Relaxed point defects in InGaSnO5 (P2/m)

Each is one defect in a periodic cell, named by the atoms that it adds and removes. Nearby atoms may have rearranged, and its site needn't be the most stable one. Unless it was free, the lattice is the bulk crystal's, which may come from another functional.

One O vacancy (Ga12In12O59Sn12, charge +2), loosely relaxed in r2SCAN:
95
Lattice="0 -9.6495 0 -10.9106 0 0.0083 1.8767 0 -11.695" pbc="T T T"
Sn 1.742 -6.419 -11.614
Sn 1.742 -3.229 -11.614
O -0.323 0.001 -11.559
Sn 1.805 0 -11.564
O -7.183 -6.382 -11.431
O -7.184 -3.266 -11.43
O -7.043 0 -11.348
In -6.01 -7.944 -10.857
In -6.009 -1.705 -10.857
In -5.92 -4.824 -10.807
O -2.429 -8.093 -10.735
O -2.463 -4.825 -10.743
O -2.431 -1.555 -10.735
O 1.616 -4.824 -10.257
O -9.206 -8.047 -10.242
O -9.208 -1.6 -10.242
Ga -1.662 0 -10.081
O -4.713 -6.47 -10.009
O -4.712 -3.18 -10.009
Ga -2.819 -6.46 -9.923
Ga -2.817 -3.19 -9.924
O -6.671 -8.113 -8.721
O -6.735 -4.826 -8.698
O -6.67 -1.536 -8.721
Ga -8.54 -8.05 -8.504
Ga -8.594 -4.825 -8.534
Ga -8.54 -1.599 -8.504
O -1.864 -6.438 -8.321
O -1.864 -3.212 -8.321
O -1.587 0 -8.261
In -5.432 -6.44 -7.861
In -5.432 -3.21 -7.861
O -4.083 -8.079 -7.733
O -9.086 -6.446 -7.716
O -9.086 -3.203 -7.716
O -4.083 -1.571 -7.732
O -9.101 0.001 -7.712
In -5.428 0 -7.691
O -4.12 -4.825 -7.635
Sn -2.178 -8.036 -7.004
Sn -2.202 -4.824 -6.991
Sn -2.178 -1.613 -7.004
O -0.205 -4.825 -6.362
O -0.207 -8.034 -6.328
O -0.207 -1.615 -6.329
O -6.542 -6.455 -6.076
O -6.542 -3.195 -6.076
O -6.609 0 -6.024
Sn -9.947 -6.433 -5.777
Sn -9.947 -3.216 -5.777
Sn -9.951 0 -5.78
O -2.515 0 -5.784
O -2.484 -6.44 -5.744
O -2.483 -3.208 -5.744
O -8.78 -8.041 -5.22
O -8.771 -4.825 -5.243
O -8.781 -1.608 -5.22
Sn -6.759 -8.033 -4.75
Sn -6.739 -4.825 -4.81
Sn -6.759 -1.616 -4.75
O -4.779 -8.047 -4.398
O -4.79 -4.824 -4.377
O -4.78 -1.602 -4.396
In -3.543 -6.43 -3.913
In -3.542 -3.219 -3.913
In -3.531 0.001 -3.923
O 0.116 -6.435 -3.836
O 0.115 -3.214 -3.837
O 0.114 0 -3.849
O -7.045 -6.426 -3.461
O -7.046 -3.222 -3.462
O -7.029 0.001 -3.427
Ga -0.439 -8.046 -3.052
Ga -0.463 -4.824 -3.058
Ga -0.439 -1.603 -3.052
O -2.304 -8.055 -2.989
O -2.323 -4.824 -3.003
O -2.304 -1.593 -2.989
Ga -6.296 -6.424 -1.771
O -4.427 -6.423 -1.817
Ga -6.296 -3.225 -1.771
O -4.427 -3.226 -1.816
O -4.386 0 -1.804
Ga -6.266 0 -1.746
O -0.004 -4.824 -1.273
O -0.015 -8.097 -1.237
O -0.014 -1.552 -1.237
In -3.25 -8.014 -0.953
O -6.768 -4.825 -0.986
In -3.25 -1.635 -0.953
O -6.723 -8.044 -0.942
In -3.234 -4.824 -0.894
O -6.723 -1.605 -0.943
O -2.104 -6.454 -0.2
O -2.104 -3.195 -0.198

One Ga vacancy (Ga11In12O60Sn12, charge -3), loosely relaxed in r2SCAN:
95
Lattice="0 -9.6495 0 -10.9106 0 0.0083 1.8767 0 -11.695" pbc="T T T"
O -6.936 -6.379 -11.643
O -6.935 -0.056 -11.644
O -6.978 -3.217 -11.522
In -5.861 -4.825 -10.791
In -5.861 -1.61 -10.791
In -6.044 -8.042 -10.721
O -2.263 -8.042 -10.677
O -2.275 -4.826 -10.685
O -2.275 -1.609 -10.685
O -8.937 -8.043 -10.522
O -9.091 -4.817 -10.409
O -9.092 -1.617 -10.409
O -4.634 -6.413 -9.958
O -4.634 -0.021 -9.958
Ga -2.785 -9.646 -9.907
Ga -2.785 -6.439 -9.907
O -4.633 -3.217 -9.924
Ga -2.769 -3.217 -9.918
O -6.627 -8.042 -8.706
O -6.747 -4.795 -8.718
O -6.748 -1.64 -8.719
Ga -8.629 -4.865 -8.603
Ga -8.629 -1.57 -8.603
O -1.974 -6.422 -8.231
O -1.998 -3.217 -8.231
O -1.974 -0.013 -8.231
In -5.559 -9.612 -7.851
In -5.559 -6.473 -7.851
O -9.157 -3.217 -7.798
In -5.517 -3.217 -7.819
O -9.214 -6.306 -7.735
O -9.213 -0.129 -7.735
O -4.194 -8.042 -7.387
O -4.262 -4.848 -7.418
O -4.262 -1.586 -7.417
Sn -2.27 -8.042 -6.901
Sn -2.311 -4.829 -6.908
Sn -2.311 -1.605 -6.908
O -0.299 -8.042 -6.331
O -0.317 -4.791 -6.342
O -0.317 -1.643 -6.342
O -6.564 -6.419 -5.964
O -6.572 -3.218 -5.979
O -6.564 -0.017 -5.964
Sn 0.952 -6.428 -5.941
Sn 0.922 -3.217 -5.879
Sn 0.952 -0.006 -5.941
O -2.581 -3.217 -5.661
O -2.529 -6.424 -5.636
O -2.528 -0.01 -5.636
O -8.845 -8.042 -5.205
O -8.836 -4.797 -5.201
O -8.836 -1.638 -5.2
Sn -6.837 -8.042 -4.733
Sn -6.821 -4.826 -4.713
Sn -6.821 -1.609 -4.713
O -4.891 -8.042 -4.183
O -4.881 -4.814 -4.152
O -4.881 -1.621 -4.152
O 0.074 -6.419 -3.992
O 0.075 -0.017 -3.992
O 0.06 -3.218 -3.935
In -3.596 -9.647 -3.832
In -3.596 -6.437 -3.832
In -3.565 -3.218 -3.824
O -7.108 -9.648 -3.37
O -7.107 -6.436 -3.37
O -7.112 -3.217 -3.38
Ga -0.438 -8.042 -3.217
Ga -0.437 -4.839 -3.149
Ga -0.436 -1.597 -3.15
O -2.306 -8.042 -3.034
O -2.3 -4.831 -3.01
O -2.3 -1.604 -3.01
Ga -6.212 -3.218 -1.759
Ga -6.267 -9.633 -1.705
O -4.368 -9.642 -1.721
Ga -6.267 -6.451 -1.706
O -4.368 -6.443 -1.721
O -4.332 -3.218 -1.723
O 0.201 -8.043 -1.508
O 0.175 -4.823 -1.411
O 0.175 -1.612 -1.412
O -6.643 -8.042 -0.868
In -3.115 -8.042 -0.881
O -6.586 -4.81 -0.928
In -3.12 -4.832 -0.879
O -6.586 -1.625 -0.928
In -3.12 -1.603 -0.879
O -1.925 -6.43 -0.334
O -1.933 -3.217 -0.293
O -1.925 -0.005 -0.335
Sn -10.832 -9.614 -0.044
Sn -10.832 -6.47 -0.043
Sn -10.847 -3.217 -0.047

One Ga vacancy (Ga11In12O60Sn12, charge -2, atomic moments summing to 0.8 μB), loosely relaxed in r2SCAN:
95
Lattice="0 -9.6495 0 -10.9106 0 0.0083 1.8767 0 -11.695" pbc="T T T"
O -6.969 -6.418 -11.553
O -6.969 -0.018 -11.554
O -6.985 -3.217 -11.504
In -5.877 -8.043 -10.803
In -5.858 -4.825 -10.795
In -5.857 -1.61 -10.796
O -2.288 -8.043 -10.696
O -2.278 -4.824 -10.695
O -2.277 -1.613 -10.694
O -9.051 -8.042 -10.419
O -9.105 -4.816 -10.396
O -9.104 -1.617 -10.397
O -4.619 -6.41 -9.955
O -4.619 -0.026 -9.955
Ga -2.761 -6.434 -9.911
O -4.63 -3.217 -9.937
Ga -2.764 -3.219 -9.915
Ga -2.76 -0.004 -9.911
O -6.626 -8.043 -8.821
O -6.747 -4.8 -8.728
O -6.747 -1.636 -8.728
Ga -8.635 -4.858 -8.587
Ga -8.635 -1.577 -8.588
O -1.981 -6.43 -8.229
O -1.993 -3.218 -8.23
O -1.98 -0.007 -8.229
In -5.566 -9.636 -7.857
In -5.567 -6.448 -7.857
O -9.16 -3.217 -7.793
In -5.509 -3.217 -7.83
O -9.2 -6.295 -7.716
O -9.199 -0.139 -7.716
O -4.244 -8.042 -7.414
O -4.254 -4.844 -7.426
O -4.254 -1.591 -7.425
Sn -2.29 -8.042 -6.913
Sn -2.307 -4.826 -6.905
Sn -2.307 -1.608 -6.905
O -0.305 -8.042 -6.339
O -0.322 -4.795 -6.33
O -0.321 -1.64 -6.331
O -6.566 -6.424 -5.99
O -6.572 -3.218 -5.998
O -6.566 -0.011 -5.99
Sn 0.947 -6.43 -5.931
Sn 0.923 -3.218 -5.87
Sn 0.947 -0.005 -5.932
O -2.577 -3.217 -5.653
O -2.542 -6.434 -5.648
O -2.542 0 -5.648
O -8.845 -8.042 -5.206
O -8.84 -4.799 -5.192
O -8.84 -1.636 -5.194
Sn -6.833 -8.042 -4.751
Sn -6.823 -4.823 -4.731
Sn -6.823 -1.612 -4.732
O -4.892 -8.042 -4.17
O -4.883 -4.822 -4.162
O -4.883 -1.612 -4.162
O 0.079 -6.427 -3.962
O 0.079 -0.008 -3.963
O 0.063 -3.217 -3.921
In -3.585 -9.648 -3.838
In -3.585 -6.436 -3.838
In -3.576 -3.217 -3.824
O -7.109 -6.433 -3.397
O -7.105 -3.217 -3.394
O -7.109 0 -3.398
Ga -0.43 -8.042 -3.177
Ga -0.436 -4.837 -3.144
Ga -0.436 -1.597 -3.143
O -2.298 -8.042 -3.016
O -2.299 -4.83 -3.001
O -2.299 -1.603 -3.001
Ga -6.234 -6.434 -1.76
Ga -6.222 -3.217 -1.764
Ga -6.234 0 -1.76
O -4.347 -6.434 -1.728
O -4.341 -3.217 -1.723
O -4.346 0 -1.728
O 0.186 -8.043 -1.439
O 0.178 -4.828 -1.399
O 0.178 -1.607 -1.399
O -6.618 -8.042 -0.946
In -3.119 -8.042 -0.888
O -6.616 -4.821 -0.949
In -3.116 -4.83 -0.881
O -6.615 -1.612 -0.949
In -3.115 -1.605 -0.88
O -1.924 -9.643 -0.287
O -1.924 -6.441 -0.289
O -1.929 -3.217 -0.301
Sn -10.837 -9.641 -0.032
Sn -10.837 -6.442 -0.032
Sn -10.85 -3.217 -0.035

One Sn vacancy (Ga12In12O60Sn11, charge -4), loosely relaxed in r2SCAN:
95
Lattice="0 -9.6495 0 -10.9106 0 0.0083 1.8767 0 -11.695" pbc="T T T"
O -7.042 -6.425 -11.45
O -7.041 -3.228 -11.451
O -7.045 -0.002 -11.449
In -5.89 -8.041 -10.792
In -5.872 -4.827 -10.795
O -2.378 -4.826 -10.752
In -5.89 -1.612 -10.793
O -2.362 -8.042 -10.732
O -2.361 -1.61 -10.732
O -9.142 -8.021 -10.356
O -9.142 -1.631 -10.357
O -9.165 -4.825 -10.346
O -4.662 -6.438 -9.971
O -4.661 -3.215 -9.971
O -4.664 -0.002 -9.967
Ga -2.794 -6.43 -9.924
Ga -2.793 -3.221 -9.924
Ga -2.791 -0.001 -9.908
O -6.702 -8.021 -8.701
O -6.708 -4.826 -8.714
O -6.702 -1.633 -8.702
Ga -8.569 -4.826 -8.582
Ga -8.602 -8.078 -8.547
Ga -8.601 -1.575 -8.548
O -1.95 -6.398 -8.3
O -1.949 -3.254 -8.3
O -1.938 -0.001 -8.286
O -9.101 -0.002 -7.917
O -9.082 -6.422 -7.815
In -5.446 -6.439 -7.829
O -9.082 -3.23 -7.815
In -5.446 -3.214 -7.829
In -5.463 -0.001 -7.824
O -4.155 -4.826 -7.555
O -4.129 -8.046 -7.547
O -4.129 -1.606 -7.547
Sn -2.179 -8.037 -6.936
Sn -2.214 -4.826 -6.942
Sn -2.179 -1.613 -6.935
O -0.297 -7.88 -6.498
O -0.298 -1.768 -6.491
O -0.233 -4.826 -6.366
O -6.421 -6.407 -5.997
O -6.422 -3.245 -5.997
O -6.449 -0.002 -5.993
Sn 0.939 -6.514 -5.849
Sn 0.939 -3.138 -5.849
O -2.612 -6.407 -5.694
O -2.613 -3.244 -5.695
O -2.585 0 -5.699
O -8.801 -4.826 -5.325
O -8.736 -7.886 -5.201
O -8.737 -1.771 -5.194
Sn -6.856 -8.036 -4.757
Sn -6.82 -4.826 -4.75
Sn -6.856 -1.616 -4.756
O -4.905 -8.047 -4.148
O -4.879 -4.826 -4.138
O -4.905 -1.605 -4.146
In -3.589 -6.439 -3.863
O 0.048 -6.422 -3.876
In -3.588 -3.213 -3.863
O 0.047 -3.23 -3.876
In -3.571 -0.001 -3.868
O 0.067 0 -3.773
O -7.084 -6.398 -3.391
O -7.083 -3.254 -3.391
O -7.095 -0.001 -3.407
Ga -0.433 -8.077 -3.142
Ga -0.465 -4.826 -3.108
Ga -0.433 -1.574 -3.143
O -2.333 -8.019 -2.99
O -2.326 -4.825 -2.978
O -2.332 -1.631 -2.991
Ga -6.242 -6.431 -1.767
Ga -6.241 -3.222 -1.767
Ga -6.244 -0.001 -1.783
O -4.373 -6.437 -1.72
O -4.373 -3.215 -1.72
O -4.371 -0.001 -1.725
O 0.107 -8.021 -1.333
O 0.131 -4.827 -1.345
O 0.107 -1.631 -1.334
O -6.674 -8.043 -0.959
O -6.673 -1.61 -0.959
In -3.145 -8.04 -0.899
O -6.657 -4.826 -0.939
In -3.162 -4.826 -0.896
In -3.144 -1.612 -0.899
O -1.994 -6.424 -0.239
O -1.993 -3.227 -0.24
O -1.991 -0.001 -0.242
Sn -0.001 -6.437 -0.002
Sn 0 -3.214 -0.003
Sn -0.001 -0.001 -0.002

One Sn vacancy (Ga12In12O60Sn11, charge -3, atomic moments summing to 0.8 μB), loosely relaxed in r2SCAN:
95
Lattice="0 -9.6495 0 -10.9106 0 0.0083 1.8767 0 -11.695" pbc="T T T"
Sn 1.875 -6.44 -11.693
O -7.048 -6.428 -11.425
O -7.046 -3.227 -11.43
O -7.05 -0.003 -11.426
In -5.888 -8.043 -10.79
In -5.872 -4.828 -10.795
In -5.885 -1.612 -10.793
O -2.358 -8.043 -10.73
O -2.369 -4.828 -10.742
O -2.358 -1.611 -10.731
O -9.164 -1.629 -10.356
O -9.165 -8.028 -10.348
O -9.182 -4.823 -10.349
O -4.66 -6.437 -9.961
O -4.66 -3.219 -9.962
O -4.662 -0.002 -9.958
Ga -2.789 -6.433 -9.921
Ga -2.79 -3.221 -9.923
Ga -2.788 -0.002 -9.912
O -6.718 -8.026 -8.693
O -6.724 -4.828 -8.707
O -6.712 -1.635 -8.699
Ga -8.608 -8.081 -8.552
Ga -8.585 -4.829 -8.59
Ga -8.6 -1.59 -8.564
O -1.947 -6.411 -8.286
O -1.951 -3.245 -8.289
O -1.943 0.001 -8.278
O -9.104 -0.016 -7.893
O -9.11 -6.427 -7.814
In -5.462 -6.438 -7.835
O -9.106 -3.232 -7.808
In -5.46 -3.217 -7.834
In -5.474 -0.003 -7.829
O -4.151 -8.044 -7.526
O -4.168 -4.828 -7.531
O -4.15 -1.609 -7.525
Sn -2.208 -8.04 -6.928
Sn -2.227 -4.826 -6.94
Sn -2.205 -1.608 -6.939
O -0.297 -7.897 -6.478
O -0.236 -4.827 -6.374
O -0.317 -1.763 -6.421
O -6.453 -6.415 -6.003
O -6.447 -3.244 -6.004
O -6.462 -0.002 -5.998
Sn 0.937 -6.491 -5.851
Sn 0.939 -3.162 -5.848
O -2.587 -6.408 -5.687
O -2.581 -3.237 -5.689
O -2.573 0 -5.694
O -8.717 -7.89 -5.271
O -8.797 -4.825 -5.317
O -8.737 -1.755 -5.215
Sn -6.829 -8.043 -4.753
Sn -6.807 -4.826 -4.751
Sn -6.826 -1.612 -4.763
O -4.884 -8.043 -4.168
O -4.866 -4.823 -4.162
O -4.883 -1.607 -4.167
In -3.56 -9.648 -3.862
In -3.574 -6.434 -3.858
O 0.072 -6.421 -3.883
In -3.572 -3.213 -3.857
O 0.076 -3.225 -3.877
O 0.072 -9.636 -3.796
O -7.083 -6.407 -3.403
O -7.087 -3.24 -3.406
O -7.09 -0.003 -3.413
Ga -0.434 -8.063 -3.127
Ga -0.45 -4.823 -3.102
Ga -0.426 -1.571 -3.139
O -2.322 -8.017 -2.992
O -2.31 -4.823 -2.985
O -2.317 -1.626 -2.998
Ga -6.246 -6.431 -1.767
Ga -6.246 -3.22 -1.77
Ga -6.248 -0.001 -1.779
O -4.375 -6.434 -1.73
O -4.375 -3.216 -1.731
O -4.373 -0.001 -1.734
O 0.129 -8.023 -1.335
O 0.147 -4.828 -1.343
O 0.13 -1.624 -1.342
O -6.678 -8.042 -0.96
O -6.677 -1.61 -0.962
In -3.149 -8.04 -0.899
O -6.667 -4.825 -0.949
In -3.162 -4.825 -0.896
In -3.147 -1.61 -0.902
O -1.989 -6.426 -0.261
O -1.987 -3.225 -0.266
O -1.986 0 -0.264
Sn 0.001 -3.212 -0.008
Sn -0.001 -0.001 -0.002

One In vacancy (Ga12In11O60Sn12, charge -3), loosely relaxed in r2SCAN:
95
Lattice="0 -9.6495 0 -10.9106 0 0.0083 1.8767 0 -11.695" pbc="T T T"
Sn 1.82 -6.435 -11.638
Sn 1.82 -3.214 -11.637
Sn 1.805 0 -11.643
O -7.124 -6.429 -11.401
O -7.124 -3.22 -11.401
O -7.164 0 -11.37
In -5.925 -8.052 -10.753
In -5.919 -4.825 -10.81
In -5.925 -1.598 -10.754
O -2.327 -8.072 -10.571
O -2.387 -4.826 -10.597
O -2.327 -1.58 -10.572
O -4.622 -0.001 -10.477
O 1.582 -8.039 -10.294
O 1.647 -4.824 -10.279
O 1.582 -1.61 -10.294
O -4.686 -6.387 -10.04
O -4.686 -3.262 -10.041
Ga -2.821 -6.491 -9.754
Ga -2.821 -3.16 -9.755
Ga -3.028 -0.002 -9.581
O -6.802 -7.888 -8.788
O -6.802 -1.758 -8.789
O -6.726 -4.824 -8.666
Ga -8.582 -8.033 -8.568
Ga -8.583 -1.614 -8.568
Ga -8.558 -4.823 -8.542
O -1.71 -6.355 -8.221
O -1.71 -3.293 -8.222
O -1.665 0 -8.228
O -3.829 -8.004 -8.11
O -3.828 -1.644 -8.111
In -5.418 -6.562 -7.914
In -5.418 -3.084 -7.915
O -9.16 -9.648 -7.752
O -9.17 -6.422 -7.725
O -9.169 -3.224 -7.725
O -4.16 -4.823 -7.566
Sn -2.175 -8.045 -6.991
Sn -2.174 -1.604 -6.992
Sn -2.233 -4.824 -6.934
O -0.213 -8.045 -6.284
O -0.213 -1.604 -6.285
O -0.245 -4.824 -6.219
O -6.46 -6.46 -6.08
O -6.46 -3.189 -6.08
O -6.615 0 -6.054
Sn -9.952 -6.429 -5.782
Sn -9.952 -3.22 -5.782
Sn -9.91 0.001 -5.792
O -2.529 -6.46 -5.697
O -2.529 -3.187 -5.696
O -2.534 0.001 -5.717
O -8.735 -4.824 -5.283
O -8.784 -8.018 -5.217
O -8.784 -1.63 -5.217
Sn -6.686 -4.825 -4.852
Sn -6.716 -8.093 -4.816
Sn -6.717 -1.556 -4.815
O -4.768 -8.033 -4.304
O -4.77 -4.824 -4.261
O -4.768 -1.615 -4.304
O 0.116 0 -3.855
In -3.517 -6.44 -3.826
O 0.116 -6.431 -3.84
In -3.516 -3.208 -3.826
O 0.116 -3.219 -3.84
In -3.538 0.001 -3.842
O -7.025 -6.43 -3.528
O -7.025 -3.219 -3.528
O -7.017 -9.648 -3.402
O -2.301 -8.044 -2.972
Ga -0.45 -8.046 -3.041
O -2.3 -4.824 -2.974
Ga -0.449 -4.825 -3.038
O -2.301 -1.604 -2.972
Ga -0.449 -1.604 -3.042
Ga -6.313 -6.43 -1.813
Ga -6.313 -3.22 -1.813
O -4.425 -6.436 -1.735
O -4.426 -3.214 -1.735
Ga -6.329 0 -1.663
O -4.438 0 -1.72
O 0.144 -8.033 -1.306
O 0.134 -4.825 -1.299
O 0.143 -1.618 -1.307
O -6.786 -4.825 -1.052
O -6.837 -7.993 -1.04
O -6.837 -1.656 -1.042
In -3.282 -8.05 -0.758
In -3.275 -4.825 -0.776
In -3.282 -1.6 -0.758
O -2.002 0 -0.389
O -2.019 -6.43 -0.318
O -2.019 -3.219 -0.318

One In vacancy (Ga12In11O60Sn12, charge -2, atomic moments summing to 0.8 μB), loosely relaxed in r2SCAN:
95
Lattice="0 -9.6495 0 -10.9106 0 0.0083 1.8767 0 -11.695" pbc="T T T"
Sn -9.028 -6.439 -11.673
Sn -9.026 -3.208 -11.678
Sn 1.863 -0.001 -11.681
O -7.053 -6.434 -11.423
O -7.054 -3.207 -11.438
O -7.103 0.001 -11.376
In -5.898 -4.817 -10.777
In -5.885 -8.06 -10.712
O -2.302 -4.829 -10.695
In -5.876 -1.589 -10.712
O -2.28 -8.063 -10.638
O -2.263 -1.621 -10.624
O -4.6 -9.643 -10.266
O 1.632 -8.035 -10.336
O -9.211 -4.822 -10.324
O 1.628 -1.612 -10.339
O -4.633 -3.266 -9.967
O -4.638 -6.4 -9.931
Ga -2.777 -6.444 -9.928
Ga -2.774 -3.221 -9.86
Ga -2.858 -0.029 -9.791
O -6.807 -7.855 -8.771
O -6.81 -1.768 -8.784
O -6.743 -4.785 -8.671
Ga -8.59 -8.029 -8.592
Ga -8.583 -4.809 -8.573
Ga -8.589 -1.613 -8.595
O -1.786 -9.631 -8.247
O -1.98 -6.439 -8.234
O -1.853 -3.309 -8.238
In -5.541 -6.453 -7.855
O -9.161 -9.645 -7.785
O -4.043 -8.035 -7.775
O -9.18 -6.413 -7.76
O -9.196 -3.22 -7.762
In -5.442 -3.06 -7.838
O -3.983 -1.567 -7.844
O -4.257 -4.814 -7.406
Sn -2.23 -1.615 -6.971
Sn -2.177 -8.078 -6.923
Sn -2.309 -4.836 -6.908
O -0.206 -8.045 -6.365
O -0.238 -1.599 -6.367
O -0.276 -4.842 -6.331
O -6.664 -9.644 -6.012
O -6.549 -6.44 -6.018
O -6.531 -3.2 -6.028
Sn -9.962 -6.423 -5.818
Sn 0.916 -3.224 -5.841
Sn -9.914 -0.006 -5.832
O -2.497 -6.475 -5.665
O -2.494 -3.204 -5.663
O -2.504 -0.009 -5.675
O -8.79 -4.814 -5.275
O -8.82 -8.018 -5.22
O -8.826 -1.64 -5.228
Sn -6.763 -8.08 -4.778
Sn -6.746 -4.815 -4.78
Sn -6.762 -1.567 -4.786
O -4.81 -8.04 -4.27
O -4.813 -1.611 -4.263
O -4.808 -4.828 -4.238
O 0.093 -6.433 -3.892
O 0.086 -3.223 -3.895
O 0.1 -0.001 -3.909
In -3.55 -6.445 -3.833
In -3.55 -3.208 -3.839
In -3.56 -0.003 -3.841
O -7.065 -6.43 -3.457
O -7.063 -3.212 -3.455
O -7.063 -9.648 -3.367
Ga -0.439 -8.049 -3.081
Ga -0.44 -4.828 -3.077
Ga -0.442 -1.604 -3.085
O -2.294 -8.048 -2.993
O -2.296 -4.83 -3
O -2.296 -1.605 -2.992
Ga -6.288 -6.434 -1.771
Ga -6.286 -3.215 -1.767
O -4.396 -6.44 -1.74
O -4.395 -3.216 -1.745
Ga -6.29 0.001 -1.682
O -4.399 -0.003 -1.73
O 0.185 -1.606 -1.355
O 0.184 -8.041 -1.35
O 0.178 -4.828 -1.344
O -6.728 -8.01 -0.955
O -6.705 -4.826 -0.972
O -6.724 -1.636 -0.955
In -3.175 -4.825 -0.885
In -3.2 -8.049 -0.842
In -3.202 -1.61 -0.84
O -1.957 -3.221 -0.358
O -1.963 -0.004 -0.374
O -1.964 -6.434 -0.343

One interstitial O atom (Ga12In12O61Sn12, charge -2), loosely relaxed in r2SCAN:
97
Lattice="0 -9.6495 0 -10.9106 0 0.0083 1.8767 0 -11.695" pbc="T T T"
Sn 1.853 -6.434 -11.668
Sn 1.858 -3.215 -11.671
Sn 1.856 -0.001 -11.671
O -7.079 -6.431 -11.392
O -7.093 -3.209 -11.377
O -7.096 -0.008 -11.385
In -5.888 -8.041 -10.804
In -5.883 -4.823 -10.801
In -5.864 -1.606 -10.801
O -2.318 -1.61 -10.741
O -2.391 -8.083 -10.63
O -2.394 -4.787 -10.641
O -9.226 -8.035 -10.304
O -9.228 -4.831 -10.306
O -9.248 -1.607 -10.308
O -4.722 -9.596 -9.996
O -4.721 -3.265 -9.964
O -4.675 -6.431 -9.938
Ga -2.796 -6.434 -9.882
Ga -2.838 -3.12 -9.769
Ga -2.837 -0.103 -9.748
O -6.74 -8.039 -8.687
O -6.746 -4.835 -8.686
O -6.753 -1.612 -8.701
Ga -8.581 -8.041 -8.558
Ga -8.589 -4.83 -8.559
Ga -8.605 -1.608 -8.571
O -3.616 -1.563 -8.425
O -1.696 -9.535 -8.233
O -1.924 -6.427 -8.233
O -1.736 -3.319 -8.239
O -9.177 -9.645 -7.774
In -5.49 -6.441 -7.836
O -9.183 -3.222 -7.779
In -5.447 -3.162 -7.774
In -5.414 -0.087 -7.781
O -9.154 -6.435 -7.736
O -4.163 -8.068 -7.517
O -4.174 -4.808 -7.499
Sn -2.197 -1.606 -6.998
Sn -2.224 -8.04 -6.929
Sn -2.232 -4.82 -6.925
O -4.97 -1.64 -6.373
O -0.238 -8.049 -6.317
O -0.236 -4.817 -6.329
O -0.214 -1.609 -6.334
O -6.782 -9.496 -6.123
O -6.826 -3.383 -6.127
O -6.584 -6.436 -6.03
Sn 0.904 -6.435 -5.792
Sn -9.921 -3.214 -5.799
Sn -9.924 -0.002 -5.798
O -2.478 -6.431 -5.657
O -2.513 -3.18 -5.691
O -2.526 -0.033 -5.695
O -8.747 -1.607 -5.289
O -8.85 -8.006 -5.175
O -8.86 -4.866 -5.164
Sn -6.584 -1.615 -4.993
Sn -6.802 -8.036 -4.751
Sn -6.805 -4.837 -4.752
O -4.818 -8.044 -4.311
O -4.819 -4.817 -4.32
O 0.052 -6.433 -3.857
In -3.569 -3.2 -3.86
O 0.102 -3.215 -3.874
In -3.564 -0.008 -3.852
O 0.098 -0.002 -3.874
In -3.561 -6.43 -3.834
O -4.939 -1.602 -3.77
O -7.063 -3.216 -3.5
O -7.069 -0.002 -3.5
O -7.065 -6.433 -3.43
Ga -0.467 -8.049 -3.065
Ga -0.466 -4.816 -3.065
Ga -0.438 -1.609 -3.071
O -2.319 -8.045 -2.984
O -2.318 -4.815 -2.988
O -2.29 -1.607 -3.001
Ga -6.254 -3.191 -1.841
Ga -6.257 -0.026 -1.842
O -4.383 -9.599 -1.712
Ga -6.285 -6.433 -1.748
O -4.405 -6.431 -1.734
O -4.381 -3.265 -1.717
O 0.159 -8.033 -1.327
O 0.159 -4.833 -1.326
O 0.173 -1.61 -1.332
O -6.739 -8.059 -1.014
O -6.737 -4.805 -1.01
O -6.712 -1.61 -0.997
In -3.203 -1.607 -0.892
In -3.225 -8.047 -0.802
In -3.22 -4.818 -0.809
O -2.004 -6.433 -0.274
O -1.971 -3.214 -0.332
O -1.971 -0.001 -0.335
